Relaxed structures from a DFT study of an O vacancy near the interface of amorphous SiO2 on amorphous InGaZnO4 (model 2)

They can include metastable forms and reference structures, such as a clean host or a free molecule. Learned potentials proposed many of the starting structures, and made any amorphous part.

A periodic cell (Ga40In40O299Si70Zn40, charge +1, net moment 1 μB), relaxed in HSE06:
489
Lattice="11 11 0 -11 11 0 0 0 26.7144" pbc="T T T"
In -2.645 5.698 0.068
In -0.007 9.045 0.073
O -7.473 9.084 0.081
O 3.525 9.07 0.125
O -4.061 12.416 0.122
In -2.661 16.69 0.051
In -0.001 20.041 0.071
Zn -2.001 12.144 0.211
Zn 9.012 12.155 0.196
O 6.95 12.412 0.15
O -3.785 3.907 0.55
O -3.791 14.907 0.542
Zn -0.284 3.513 0.617
Zn -0.301 14.506 0.624
O -4.28 6.879 0.732
O 6.72 6.874 0.727
O -4.191 9.441 0.92
O 6.819 9.441 0.91
Zn -5.132 11.101 0.912
Zn 5.872 11.097 0.934
O -1.261 10.552 0.991
O 9.748 10.561 0.977
Ga -8.448 10.537 1.069
Ga 2.538 10.535 1.108
Zn 2.681 7.578 1.226
Zn 2.705 18.591 1.212
O -1.221 7.85 1.336
O -1.21 18.872 1.359
O -1.493 2.396 1.745
Zn 2.343 2.589 1.726
O 3.983 6.267 1.705
Zn 2.32 13.578 1.748
O 3.991 17.288 1.73
O 1.462 9.182 1.816
O -6.767 11.011 1.791
O 4.227 11.031 1.798
O -1.512 13.392 1.756
O 1.49 20.182 1.796
O 0.985 4.077 2.038
O 0.969 15.079 2.037
O -1.94 5.331 2.062
O -9.366 11.866 2.117
O -1.949 16.337 2.064
O 1.628 11.858 2.169
Zn -0.265 6.543 2.33
In -2.486 9.228 2.267
In 8.515 9.253 2.267
Zn -0.275 17.537 2.33
Zn -0.448 0.76 2.42
Zn -0.447 11.751 2.434
In -3.085 3.433 2.6
In -5.238 6.667 2.601
In 5.751 6.661 2.585
In -3.1 14.44 2.599
O 1.518 6.842 2.944
O 1.505 17.837 2.945
O -7.494 14.347 3.001
O 3.491 14.359 2.998
In 2.873 5.277 3.2
In 2.87 16.287 3.209
O 7.476 7.659 3.446
O -4.392 13.031 3.397
O 6.611 13.046 3.409
O -3.518 7.65 3.461
Ga -6.433 10.267 3.475
Ga 4.565 10.292 3.478
O -2.065 10.81 3.542
O 8.93 10.839 3.541
Ga 1.632 8.598 3.639
Ga 1.652 19.589 3.618
O -4.227 5.089 3.66
O -7.456 8.761 3.734
O 3.531 8.789 3.737
O -4.229 16.086 3.652
Ga -2.483 5.987 3.811
O -4.643 10.197 3.798
O 6.36 10.223 3.78
In 0.084 14.629 3.843
Ga -2.499 17.003 3.806
In 0.106 3.618 3.853
Zn -6.187 13.413 4.036
Zn 4.809 13.425 4.02
O 0.201 1.637 4.233
Zn -9.071 11.779 4.169
O 0.148 12.651 4.24
Zn 1.906 11.826 4.273
O -1.828 4.058 4.374
O 4.469 6.287 4.404
O -0.903 6.722 4.388
Ga -3.625 11.669 4.4
Ga 7.364 11.697 4.449
O -1.846 15.056 4.392
O 4.455 17.275 4.445
O -0.917 17.7 4.416
O -7.146 11.632 4.486
O 3.861 11.647 4.512
O 0.917 10.012 4.629
O 0.937 20.997 4.601
O 1.571 4.65 5.098
Zn -4.127 8.688 5.135
Zn 6.903 8.71 5.106
Zn 10.089 11.121 5.135
O 1.539 15.661 5.104
Zn -0.911 11.109 5.153
Ga -5.246 16.182 5.338
Ga 5.747 16.16 5.34
Ga 3.73 7.745 5.433
Ga -7.279 7.73 5.474
O 1.791 7.789 5.557
O -6.415 14.693 5.613
O 4.566 14.671 5.599
O 1.793 18.781 5.56
O -2.398 12.331 5.656
O 8.643 12.379 5.663
O -5.995 9.034 6.003
O 5.045 9.031 5.976
Ga 2.801 3.632 6.129
In 0.217 6.364 6.12
O 6.679 6.746 6.139
O -2.698 9.557 6.133
O 8.318 9.582 6.118
Ga 2.771 14.621 6.127
In 0.254 17.351 6.114
O -4.358 6.775 6.167
O -4.87 11.992 6.287
O 6.185 11.975 6.261
O -8.535 12.813 6.333
O 2.33 12.821 6.276
In -1.961 3.295 6.423
O -3.963 4.257 6.418
In -1.995 14.24 6.392
O -3.949 15.242 6.425
Ga 1.108 9.484 6.472
In -6.734 11.117 6.529
In 4.328 11.075 6.514
Ga 1.104 20.462 6.451
O -0.006 10.969 6.933
O 0.003 21.951 6.894
O -1.479 5.346 7.016
O 4.015 6.684 6.978
O -1.43 16.325 7.111
O 3.937 17.701 7.072
Ga 0.929 1.442 7.342
O -0.043 3.002 7.267
Ga -3.251 5.836 7.321
O -8.321 9.911 7.296
O 2.708 9.902 7.265
Zn -3.187 11.382 7.282
Zn 7.888 11.422 7.299
Zn -4.849 13.711 7.303
Zn 6.163 13.713 7.272
Ga -3.241 16.806 7.33
Ga 0.871 12.5 7.41
O -0.163 14.011 7.414
Zn -5.47 7.756 7.514
Zn 5.583 7.775 7.488
O -0.113 8.331 7.487
O -0.131 19.319 7.453
Ga -1.919 8.857 7.592
Ga -1.947 19.842 7.586
O 2.75 4.152 7.919
O 2.798 15.094 7.892
O 1.104 6.142 8.145
O -2.967 13.281 8.134
O 8.041 13.327 8.137
O 1.069 17.111 8.21
Ga 3.02 6.062 8.339
O -2.667 7.405 8.448
Ga 2.952 16.91 8.369
O -2.805 18.415 8.382
Zn 0.721 4.249 8.491
O -6.574 11.612 8.648
O 4.41 11.624 8.593
Zn -0.071 15.538 8.618
O -2.626 10.134 8.792
O 8.375 10.126 8.796
Zn -7.651 13.493 8.907
Zn 3.316 13.494 8.885
O -3.931 5.378 9.036
O -9.343 12.463 9.037
O -5.64 14.08 9.043
O 5.408 14.056 9.02
O -5.558 8.727 9.097
O 5.409 8.729 9.086
O 1.62 12.45 9.098
O -3.768 16.222 9.068
In -7.434 9.706 9.182
In 3.542 9.725 9.168
Ga 0.643 18.815 9.245
Ga 0.652 7.759 9.26
O 2.583 7.75 9.51
O 2.561 18.788 9.644
O 4.286 5.842 9.707
Ga -2.453 2.708 9.846
Ga -2.403 13.711 9.803
Ga -2.344 6.111 9.857
Ga -5.315 15.673 9.919
Ga 5.607 15.653 9.904
O 4.074 16.702 9.861
Ga -2.307 17.18 9.851
Zn -1.163 10.564 10.023
O -1.08 1.522 10.066
O 0.442 9.481 10.088
Zn 9.825 10.586 10.056
O 0.469 20.545 10.07
O -1.075 12.496 10.216
O -1.507 15.38 10.16
O -1.76 4.384 10.343
In -3.887 8.934 10.252
In 7.065 8.964 10.259
O -0.701 18.07 10.252
O -0.55 6.866 10.427
In 5.261 12.327 10.42
Ga 0.639 1.978 10.451
O 1.052 3.828 10.462
In -5.743 12.346 10.476
Ga 0.661 12.995 10.539
O -7.341 13.632 10.947
O 3.696 13.646 10.865
O 1.033 14.787 10.898
O 3.429 10.598 11.04
Ga 3.718 7.062 11.073
O -7.52 10.573 11.085
O 7.313 13.058 11.127
O -3.661 13.159 11.085
O -3.072 7.119 11.24
O -3.154 18.131 11.214
Ga 3.628 18.072 11.164
O -4.873 10.592 11.301
O 6.04 10.575 11.313
Zn -0.206 5.014 11.413
O -2.248 9.686 11.527
O 8.701 9.742 11.542
Ga 2.677 3.951 11.652
Ga 2.732 14.914 11.676
O 5.94 15.714 11.731
O -5.048 15.778 11.746
In -9.438 10.063 11.757
In 1.525 10.102 11.754
O -5.719 7.775 11.851
O 5.259 7.805 11.949
Zn -0.424 15.668 11.939
O 0.728 0.976 11.954
O 2.856 5.709 12
O 0.857 12.084 12.116
O 2.702 8.293 12.214
In -1.307 7.874 12.338
In -3.291 11.423 12.338
O 2.928 16.696 12.276
In -1.38 18.943 12.26
O -8.281 8.322 12.412
In 7.555 11.334 12.477
In -6.474 9.598 12.629
In 4.354 9.624 12.699
Zn 6.863 14.315 12.666
Zn -4.161 14.38 12.708
In -4.334 6.36 12.764
O -0.25 17.314 12.849
In -4.345 17.429 12.83
O -0.041 6.039 13.041
O 1.727 3.517 13.115
Zn 1.724 6.917 13.114
Zn 1.426 18.062 13.236
O 0.253 8.979 13.294
O 0.236 20.052 13.346
O -4.849 12.738 13.378
O 2.577 14.419 13.448
O 6.162 12.769 13.551
O -0.718 14.419 13.61
O -3.006 4.525 13.718
O -3.015 15.675 13.662
O 2.321 10.472 13.793
In 0.987 1.711 13.857
O -2.777 7.385 13.866
O -8.894 10.784 13.877
O -2.144 11.518 13.928
In 0.94 13.095 13.889
O -2.854 18.587 13.884
O -0.743 3.115 14.112
O 8.7 11.474 14.079
O 5.429 10.435 14.202
O -5.644 10.463 14.237
In 3.416 16.076 14.294
O -5.758 6.191 14.394
Si 1.059 9.786 14.495
In 0.772 4.649 14.595
Si -1.859 15.024 14.629
Si 0.967 20.87 14.556
Si -5.529 12.007 14.667
Si -2.026 3.824 14.787
Si 5.499 11.933 14.779
O -6.988 12.677 14.991
O 0.076 10.961 15.067
O 2.133 17.501 15.107
O -0.02 0.03 15.172
O 1.893 6.33 15.159
Si -1.556 10.81 15.21
O 4.063 12.561 15.198
O 3.909 7.956 15.269
Si -2.851 7.946 15.384
O -1.943 9.258 15.398
Si 9.356 10.842 15.361
Si -2.897 19.024 15.441
Si 5.343 7.289 15.543
O -2.636 13.9 15.503
O 1.643 2.87 15.554
O -6.994 8.214 15.615
O 9.077 9.282 15.607
Si -5.731 7.215 15.683
O -4.427 8.132 15.706
O 1.437 8.828 15.732
O 1.58 13.484 15.739
O -2.928 2.943 15.772
O -1.153 4.863 15.843
O 6.524 8.339 15.77
O -1.143 15.964 15.764
O 1.441 19.928 15.756
Si 2.452 7.607 15.98
O -4.585 12.207 15.982
Si -7.827 13.598 16.014
O 3.985 3.997 16.139
O 6.393 11.994 16.145
Si 3.107 13.428 16.142
Si 2.506 18.768 16.063
O 3.839 14.993 16.181
O -2.041 11.556 16.541
Si -3.141 12.735 16.497
O -2.346 6.99 16.568
O -2.501 17.956 16.561
O 5.282 6.164 16.666
O 8.961 11.625 16.702
Si 7.74 12.671 16.709
O -5.906 6.214 16.941
Si -1.624 16.724 17.116
Si -1.656 5.694 17.193
Si 4.761 4.768 17.314
O -7.976 12.879 17.439
Si 4.625 15.756 17.445
O 2.739 7.518 17.552
O 2.537 18.512 17.636
O 3.143 12.955 17.668
O 5.894 14.919 17.892
O -4.978 14.98 17.861
O -2.666 4.792 18.036
O -3.175 13.23 18.031
O -2.52 15.793 18.066
O -0.464 17.295 18.091
O -0.459 6.148 18.16
O 7.684 13.188 18.232
O 0.699 0.811 18.351
O 0.751 11.775 18.404
O 3.755 4.977 18.539
Si -3.688 3.697 18.635
Si -3.564 14.688 18.576
Si -8.996 12.766 18.669
O 3.62 15.868 18.671
Si 2.008 12.769 18.795
Si 2.663 7.929 19.123
O 1.449 3.197 19.182
Si 2.561 18.935 19.196
O -1.113 20.792 19.24
O -1.12 9.761 19.256
O 1.391 14.18 19.269
O -8.014 9.469 19.419
O 3.046 9.47 19.384
Si 10.85 11.084 19.538
O 1.188 7.537 19.62
Si -0.121 11.025 19.559
Si -0.075 6.552 19.7
Si -0.165 17.586 19.67
O -8.062 12.09 19.804
O 1.112 18.56 19.769
O 3.692 7.076 20.009
O 2.89 12.078 19.966
O 3.625 18.072 20.027
Si 3.894 5.484 20.074
O -3.718 3.831 20.224
O -3.644 14.704 20.179
Si 3.763 16.483 20.173
O -1.089 1.161 20.316
O -1.024 12.119 20.357
O 0.095 16.164 20.421
O -1.322 18.453 20.415
O 0.242 5.163 20.478
O -1.215 7.427 20.455
Si 2.594 10.582 20.487
Si -8.411 10.656 20.452
Si 1.357 3.983 20.6
Si -1.662 8.98 20.614
O 1.001 10.445 20.587
O -10.008 10.596 20.589
Si 1.223 15.014 20.645
Si -1.696 20.02 20.587
O -5.652 16.261 20.659
O 5.21 16.272 20.777
O 2.77 4.706 20.924
O -3.251 9.018 20.969
O 7.72 9.094 20.958
O 2.605 15.775 21.031
Si -4.497 15.404 21.364
Si 6.427 15.471 21.436
O 1.076 2.874 21.741
O -1.136 9.976 21.835
O 9.856 10.013 21.803
Si -1.575 11.582 21.791
Si 9.419 11.62 21.772
O 0.946 13.916 21.796
O 3.239 10.437 21.929
O -7.751 10.578 21.892
O -3.194 11.52 21.867
O 7.804 11.566 21.917
Si -3.724 10 22.205
Si 7.282 10.038 22.233
O -3.617 16.417 22.223
O -3.687 5.497 22.27
O -5.317 9.884 22.267
O 5.695 9.899 22.331
O -5.201 14.263 22.255
O 5.796 14.279 22.304
O -0.908 1.558 22.89
O -0.955 12.518 22.943
Si -6.569 10.611 22.967
Si 4.414 10.597 23.002
Si 0.515 2.294 23.139
Si 0.454 13.285 23.191
O -2.212 18.395 23.35
O -1.397 4.99 23.4
O -2.182 7.401 23.378
O -6.097 12.084 23.41
O 4.834 12.103 23.381
O -1.36 16.002 23.406
Si -2.75 5.885 23.523
Si -2.737 16.863 23.497
Si -5.717 13.627 23.622
Si 5.256 13.623 23.649
O -3.139 9.728 23.699
O 7.894 9.74 23.711
O -9.593 12.247 24.013
O 1.38 12.237 24.033
O 0.499 3.515 24.175
O -7.079 14.342 24.181
O 3.908 14.352 24.219
O 0.922 6.031 24.288
O -7.108 9.851 24.271
O 3.899 9.892 24.345
O 0.462 14.484 24.255
O 0.951 17.001 24.303
Si -2.121 8.664 24.389
Si -2.116 19.639 24.382
Si -0.228 4.904 24.486
Si -0.221 15.904 24.517
O 3.219 7.349 24.8
O -4.565 13.835 24.751
O 6.415 13.8 24.776
O 3.243 18.318 24.801
O -0.674 20.113 24.847
O -3.467 5.63 24.915
O -0.689 9.169 24.853
O -3.464 16.609 24.884
Si -6.984 8.648 25.328
Si 2.05 6.389 25.39
Si 4.006 8.656 25.364
Si 2.069 17.375 25.406
O -5.402 8.33 25.453
O 5.587 8.319 25.464
Si 1.197 1.291 25.636
Si 3.442 3.532 25.708
Si 1.193 12.282 25.66
Si 3.441 14.524 25.749
O -2.829 8.178 25.792
O -2.83 19.152 25.784
O 2.753 4.974 25.901
O -0.782 4.896 26.03
O 2.758 15.968 25.953
O -0.787 15.917 26.055
O -0.227 1.852 26.153
O -9.471 10.836 26.244
O -0.229 12.833 26.192
O 2.353 2.391 26.254
O 1.532 10.829 26.27
O 2.35 13.379 26.28
Si -4.666 13.88 26.37
Si 6.334 13.871 26.395
Si -4.247 8.226 26.547
Si 6.755 8.222 26.543
O 1.312 7.16 26.598
O 1.328 18.164 26.599
O -6.266 14.172 26.663
O 4.735 14.16 26.697

A periodic cell (Ga40In40O299Si70Zn40), relaxed in HSE06:
489
Lattice="11 11 0 -11 11 0 0 0 26.7144" pbc="T T T"
O 4.74 14.175 0.001
In -2.665 16.685 0.038
In -2.631 5.706 0.062
O -7.466 9.102 0.072
In 0.006 9.059 0.078
O 3.543 9.084 0.133
O -4.057 12.413 0.108
In 0.011 20.051 0.076
Zn -1.997 12.152 0.208
Zn 9.023 12.166 0.194
O 6.957 12.423 0.17
O -3.791 14.905 0.53
Zn -0.27 3.519 0.609
O -3.777 3.92 0.553
Zn -0.302 14.518 0.634
O -4.272 6.883 0.726
O 6.724 6.879 0.719
O -4.178 9.447 0.915
O 6.846 9.451 0.902
Zn -5.123 11.105 0.918
O -1.251 10.565 0.992
O 9.761 10.574 0.973
Zn 5.891 11.101 0.961
Ga -8.443 10.556 1.063
Ga 2.551 10.552 1.121
Zn 2.695 7.595 1.233
Zn 2.715 18.61 1.215
O -1.212 7.865 1.337
O -1.192 18.89 1.371
O -1.482 2.41 1.737
Zn 2.35 2.6 1.724
O 3.993 6.275 1.699
O -1.521 13.399 1.744
O 4.003 17.307 1.732
O 1.467 9.197 1.813
O -6.76 11.02 1.791
O 4.239 11.044 1.809
Zn 2.316 13.597 1.769
O 1.501 20.201 1.794
O 0.994 4.09 2.031
O 0.962 15.095 2.048
O -1.929 5.346 2.056
O -9.358 11.879 2.115
O -1.951 16.344 2.053
O 1.641 11.872 2.181
Zn -0.254 6.556 2.327
In -2.476 9.243 2.271
In 8.53 9.267 2.272
Zn -0.267 17.54 2.332
Zn -0.439 0.775 2.423
Zn -0.442 11.771 2.436
In -3.072 3.447 2.602
In -5.226 6.683 2.603
In 5.759 6.667 2.58
In -3.097 14.448 2.597
O 1.528 6.856 2.938
O 1.517 17.858 2.934
O -7.481 14.36 2.99
O 3.499 14.381 3.005
In 2.88 5.288 3.196
In 2.881 16.312 3.218
O 7.486 7.663 3.435
O -4.391 13.04 3.393
O 6.623 13.064 3.414
O -3.508 7.666 3.459
Ga -6.429 10.281 3.479
Ga 4.576 10.299 3.49
O -2.068 10.83 3.541
O 8.942 10.861 3.534
Ga 1.634 8.615 3.637
O -4.227 16.094 3.648
Ga 1.655 19.605 3.62
O -4.213 5.108 3.66
O -7.453 8.777 3.738
O 3.534 8.797 3.716
In 0.119 3.633 3.849
Ga -2.47 6.003 3.808
O -4.638 10.21 3.795
O 6.379 10.241 3.757
Ga -2.493 17.006 3.803
In 0.093 14.655 3.869
Zn -6.183 13.425 4.038
Zn 4.817 13.438 4.023
O 0.206 1.652 4.226
Zn -9.066 11.796 4.183
O 0.137 12.669 4.223
Zn 1.914 11.858 4.295
O -1.816 4.076 4.367
O 4.474 6.297 4.397
O -0.89 6.741 4.382
Ga -3.628 11.686 4.412
O -1.849 15.072 4.39
O 4.469 17.298 4.449
O -0.904 17.696 4.405
O -7.138 11.645 4.489
O 3.883 11.657 4.526
Ga 7.377 11.713 4.455
O 0.925 10.033 4.623
O 0.938 21.013 4.602
O 1.581 4.666 5.088
Zn -4.117 8.705 5.14
Zn 6.926 8.716 5.089
Zn -0.916 11.127 5.15
Zn 10.096 11.118 5.138
O 1.552 15.703 5.093
Ga -5.242 16.194 5.339
Ga 5.765 16.184 5.344
Ga 3.732 7.756 5.417
Ga -7.275 7.752 5.481
O 1.797 7.807 5.548
O -6.417 14.708 5.606
O 4.586 14.694 5.595
O 1.795 18.799 5.559
O -2.396 12.358 5.658
O 8.666 12.397 5.661
O 5.056 9.043 5.922
O -5.984 9.054 6.004
Ga 2.8 3.638 6.121
In 0.226 6.394 6.125
O 6.684 6.761 6.131
O -2.677 9.574 6.12
O 8.352 9.571 6.082
Ga 2.785 14.663 6.113
In 0.242 17.378 6.132
O -4.346 6.798 6.174
O 2.297 12.877 6.204
O -4.865 12.009 6.285
O 6.221 11.986 6.252
O -8.539 12.82 6.313
In -1.941 3.319 6.418
O -3.941 4.284 6.418
In -2.007 14.273 6.402
O -3.96 15.262 6.435
Ga 1.117 9.516 6.468
In -6.727 11.132 6.54
In 4.382 11.06 6.514
Ga 1.104 20.475 6.458
O 0.003 11.001 6.917
O 0.016 21.971 6.897
O -1.462 5.372 7.004
O 4.019 6.71 6.971
O -1.449 16.363 7.12
O 3.942 17.728 7.075
O 2.727 9.924 7.245
Ga 0.937 1.463 7.346
O -0.025 3.03 7.263
Ga -3.231 5.862 7.33
O -8.314 9.919 7.296
Zn -3.177 11.413 7.291
Zn 7.927 11.451 7.308
Zn -4.851 13.728 7.324
Zn 6.19 13.732 7.261
Ga 0.866 12.551 7.368
O -0.161 14.068 7.394
Ga -3.255 16.832 7.354
O -0.145 19.324 7.439
Zn -5.462 7.775 7.521
Zn 5.588 7.81 7.464
O -0.096 8.36 7.487
Ga -1.907 8.884 7.59
Ga -1.97 19.843 7.589
O 2.753 4.159 7.908
O 2.826 15.131 7.875
O -2.982 13.308 8.134
O 8.072 13.363 8.13
O 1.123 6.171 8.156
O 1.062 17.123 8.213
Ga 3.033 6.058 8.322
O -2.643 7.428 8.447
Ga 2.953 16.946 8.38
O -2.863 18.448 8.416
Zn 0.724 4.274 8.504
O 4.414 11.681 8.568
O -6.566 11.624 8.66
Zn -0.087 15.563 8.661
O -2.618 10.158 8.782
O 8.385 10.158 8.761
Zn -7.634 13.516 8.929
Zn 3.345 13.525 8.85
O -3.913 5.417 9.046
O 5.422 8.874 8.978
O -9.331 12.497 9.035
O 1.657 12.482 9.027
O 5.454 14.088 9.008
O -5.551 8.743 9.105
O -5.63 14.084 9.072
O -3.779 16.223 9.075
In -7.436 9.717 9.19
In 3.524 9.792 9.167
Ga 0.627 18.822 9.245
Ga 0.66 7.796 9.275
O 2.595 7.802 9.526
O 2.562 18.779 9.631
O 4.266 5.836 9.702
Ga -2.418 2.744 9.839
Ga -2.407 13.712 9.809
Ga -2.328 6.153 9.875
Ga 5.628 15.678 9.907
O 4.089 16.716 9.862
Ga -2.345 17.166 9.914
Zn -1.137 10.59 10.018
Zn 9.828 10.579 10.022
Ga -5.318 15.684 9.956
O 0.497 20.571 10.022
O -1.066 1.532 10.066
O 0.477 9.513 10.095
O -1.039 12.52 10.082
O -1.519 15.378 10.188
O -0.748 18.109 10.229
O -1.727 4.42 10.327
In 7.02 8.891 10.269
In -3.878 8.976 10.258
O -0.545 6.905 10.437
In 5.296 12.371 10.398
Ga 0.651 2.002 10.456
O 1.061 3.856 10.47
In -5.741 12.355 10.514
Ga 0.681 13.029 10.453
O 3.72 13.678 10.819
O 1.047 14.819 10.839
Ga 3.673 7.117 11.028
O 3.418 10.657 11.044
O -7.34 13.664 10.964
O -7.53 10.586 11.086
O -3.613 13.117 11.117
O 7.347 13.093 11.113
Ga 3.633 18.082 11.167
O -3.067 7.154 11.264
O -4.884 10.593 11.33
O 6.073 10.617 11.278
O -3.204 18.086 11.278
Zn -0.182 5.064 11.42
O -2.224 9.724 11.501
O 8.698 9.724 11.488
Ga 2.743 14.938 11.633
Ga 2.69 4.004 11.661
O 5.267 7.891 11.681
In -9.456 10.069 11.746
O 5.963 15.725 11.734
In 1.521 10.143 11.808
O -5.027 15.775 11.764
O -5.726 7.788 11.869
O 0.746 1 11.954
O 2.811 5.785 11.973
O 0.811 12.104 12.002
Zn -0.422 15.573 12.019
O 2.723 8.396 12.312
O 2.939 16.7 12.273
In -1.406 18.897 12.274
In -1.329 7.911 12.39
O -8.292 8.326 12.393
In -3.303 11.398 12.416
In 7.642 11.355 12.403
In -6.5 9.61 12.649
In 4.481 9.637 12.566
Zn 6.86 14.313 12.681
Zn -4.101 14.402 12.726
In -4.347 6.378 12.778
O -0.214 17.277 12.801
In 6.468 6.478 12.962
O 1.759 3.553 13.132
O -0.038 6.082 13.053
Zn 1.732 6.988 13.167
Zn 1.436 18.039 13.199
O 0.228 9.013 13.338
O 0.216 20.069 13.296
O -4.835 12.74 13.376
O 2.673 14.382 13.39
O 6.167 12.724 13.497
O -0.556 14.28 13.63
O -3.006 4.504 13.739
O -2.861 15.488 13.721
In 1.008 1.728 13.856
O -2.797 7.364 13.92
O -8.9 10.771 13.864
O 1.99 10.836 13.907
In 1.156 12.948 13.858
O -2.749 18.604 13.871
O -0.74 3.103 14.073
O -2.546 10.818 14.139
O 8.664 11.444 14.091
O 5.331 10.411 14.199
O -5.736 10.501 14.267
In 3.41 16.047 14.295
O -5.781 6.192 14.406
Si 0.94 20.868 14.522
In 0.786 4.68 14.6
Si 0.913 9.857 14.592
Si 5.498 11.908 14.737
Si -5.577 12.046 14.657
Si -1.727 14.812 14.662
Si -2.008 3.793 14.785
O -7.042 12.735 14.917
O -0.024 0.045 15.141
O 2.113 17.47 15.088
O 1.904 6.373 15.153
O 3.999 7.909 15.185
O 4.098 12.588 15.195
Si 5.459 7.178 15.311
O -0.182 10.817 15.297
Si 9.358 10.832 15.366
O -2.412 13.558 15.449
Si -2.831 19.002 15.426
Si -2.93 7.755 15.492
Si -1.764 10.473 15.462
O 1.603 2.884 15.568
O -7.059 8.237 15.569
Si -5.794 7.244 15.674
O -4.486 8.154 15.707
O 1.571 8.886 15.683
O 9.116 9.282 15.655
O 1.646 13.537 15.726
O 1.375 19.897 15.716
O -2.904 2.934 15.803
O -1.099 4.819 15.841
O 6.596 8.255 15.76
O -1.858 8.891 15.816
O -1.091 15.753 15.848
Si 2.569 7.645 15.926
O -4.688 12.321 15.997
Si -7.855 13.617 15.996
Si 2.455 18.754 16.029
O 3.937 4.011 16.138
O 6.414 11.946 16.085
Si 3.157 13.444 16.162
O 3.908 14.997 16.197
O 5.337 6.121 16.538
Si -3.186 12.631 16.523
O -2.338 17.908 16.485
O -2.728 6.585 16.586
O -2.352 11.266 16.722
O 8.982 11.633 16.706
Si 7.727 12.634 16.696
O -6.01 6.289 16.956
Si -1.579 16.648 17.108
Si -1.67 5.561 17.217
Si 4.776 4.804 17.257
O -7.977 12.841 17.397
Si 4.694 15.786 17.441
O 2.828 7.57 17.509
O 2.479 18.508 17.605
O 3.182 12.954 17.683
O -5.013 14.952 17.843
O 6.074 15.096 17.802
O -3.156 13.257 18.007
O -0.524 6.283 18.079
O -2.571 15.83 18.073
O -0.427 17.2 18.116
O -2.378 4.513 18.188
O 7.549 13.084 18.234
O 0.705 0.795 18.336
O 0.776 11.801 18.412
O 3.787 5.055 18.498
Si -8.983 12.746 18.639
Si -3.594 14.698 18.553
Si 7.362 14.622 18.654
O 3.738 15.771 18.712
Si 2.038 12.789 18.803
O 1.474 3.184 19.147
Si 2.697 7.968 19.07
Si 2.548 18.915 19.164
O -1.1 20.777 19.236
O -1.098 9.791 19.262
O 1.42 14.201 19.274
O -8.027 9.448 19.398
O 3.069 9.509 19.363
O 1.201 7.583 19.519
Si 10.857 11.074 19.524
Si -0.064 6.605 19.621
Si -0.095 11.048 19.565
Si -0.158 17.552 19.681
O -8.048 12.071 19.777
O 1.121 18.529 19.782
O 3.645 18.052 19.95
Si 3.906 5.528 20.039
O 3.682 7.118 20.012
O 2.907 12.104 19.987
O -3.676 14.698 20.161
O 7.216 14.765 20.233
Si 3.802 16.475 20.176
O -1.087 1.151 20.298
O 0.265 5.193 20.357
O -1.175 7.456 20.45
Si -8.404 10.642 20.43
O -0.997 12.141 20.369
O -1.315 18.44 20.408
Si 1.369 4.008 20.541
Si 2.618 10.598 20.483
O 0.104 16.152 20.475
Si -1.635 9.003 20.614
O 1.024 10.461 20.591
O -10 10.6 20.583
Si -1.683 20.007 20.582
Si 1.25 15.018 20.661
O -5.651 16.302 20.659
O 5.229 16.328 20.846
O 2.781 4.725 20.872
O -3.225 9.035 20.971
O 7.734 9.087 20.964
O 2.628 15.791 21.034
Si -4.505 15.42 21.345
Si 6.428 15.464 21.452
O 1.066 2.928 21.712
O -1.114 9.994 21.843
O 9.87 10.008 21.796
Si -1.55 11.6 21.798
Si 9.436 11.617 21.761
O 0.994 13.908 21.808
O 3.263 10.437 21.924
O -7.733 10.559 21.866
O -3.169 11.537 21.878
O 7.823 11.563 21.923
Si -3.701 10.015 22.206
Si 7.302 10.034 22.238
O -5.215 14.289 22.247
O -3.598 16.413 22.205
O -3.632 5.468 22.254
O -5.293 9.902 22.263
O 5.715 9.9 22.347
O 5.782 14.292 22.332
O -0.885 1.569 22.864
Si -6.559 10.616 22.949
Si 4.428 10.597 23.005
O -0.93 12.532 22.954
Si 0.533 2.319 23.111
Si 0.484 13.291 23.201
O -2.193 18.386 23.348
O -1.355 5.006 23.39
O -2.172 7.408 23.372
O -6.111 12.1 23.385
O 4.842 12.103 23.391
O -1.349 15.992 23.408
Si -2.718 5.883 23.513
Si -2.726 16.854 23.485
Si -5.724 13.64 23.608
O -3.123 9.736 23.702
O 7.917 9.734 23.715
Si 5.253 13.623 23.67
O 1.402 12.244 24.049
O -9.58 12.265 23.99
O 0.525 3.526 24.167
O 3.905 14.347 24.24
O -7.081 14.356 24.177
O 0.951 6.043 24.291
O -7.094 9.856 24.256
O 3.902 9.895 24.345
O 0.489 14.495 24.259
O 0.957 17.012 24.308
Si -2.108 8.666 24.388
Si -2.095 19.63 24.381
Si -0.198 4.915 24.485
Si -0.209 15.908 24.518
O -4.57 13.832 24.739
O 3.246 7.354 24.815
O 6.415 13.799 24.793
O 3.252 18.328 24.8
O -0.655 20.105 24.848
O -3.439 5.621 24.902
O -0.678 9.168 24.857
O -3.463 16.603 24.868
Si -6.975 8.66 25.322
Si 2.071 6.4 25.4
Si 4.024 8.668 25.372
Si 2.077 17.387 25.409
O -5.393 8.338 25.451
O 5.608 8.343 25.462
Si 1.202 1.304 25.614
Si 3.446 3.538 25.705
Si 1.203 12.293 25.674
O -2.821 8.174 25.787
Si 3.444 14.534 25.77
O -2.811 19.139 25.782
O 2.766 4.983 25.912
O -0.761 4.906 26.025
O 2.766 15.982 25.962
O -0.224 1.862 26.133
O -0.781 15.922 26.055
O 2.353 2.402 26.244
O -9.461 10.853 26.23
O -0.222 12.844 26.194
O 1.543 10.841 26.282
O 2.353 13.393 26.301
Si -4.664 13.877 26.358
Si 6.338 13.878 26.412
Si -4.238 8.232 26.544
Si 6.774 8.23 26.541
O 1.328 7.173 26.602
O 1.339 18.178 26.602
O -6.263 14.168 26.656
